Relaxed crystal structures

KSrSb (F-43m), relaxed in r2SCAN:
{"group": "F-43m", "cell": {"a": 8.005}, "sites": [["Sr", "4a", 0, 0, 0], ["Sb", "4c", 0.25, 0.25, 0.25], ["K", "4b", 0.5, 0.5, 0.5]]}

NaCaSb (F-43m), relaxed in r2SCANh:
{"group": "F-43m", "cell": {"a": 7.361}, "sites": [["Ca", "4a", 0, 0, 0], ["Sb", "4c", 0.25, 0.25, 0.25], ["Na", "4b", 0.5, 0.5, 0.5]]}

NaCaSb (Pnma), relaxed in r2SCAN:
{"group": "Pnma", "cell": {"a": 7.915, "b": 4.678, "c": 9.424}, "sites": [["Na", "4c", 0.1344, 0.25, 0.0581], ["Ca", "4c", 0.0431, 0.25, 0.6765], ["Sb", "4c", 0.2394, 0.25, 0.3723]]}

NaCaSb (Pnma), relaxed in r2SCAN:
{"group": "Pnma", "cell": {"a": 7.945, "b": 5.075, "c": 9.383}, "sites": [["Na", "4c", 0.0152, 0.25, 0.1735], ["Ca", "4c", 0.1592, 0.25, 0.5795], ["Sb", "4c", 0.2614, 0.25, 0.8987]]}
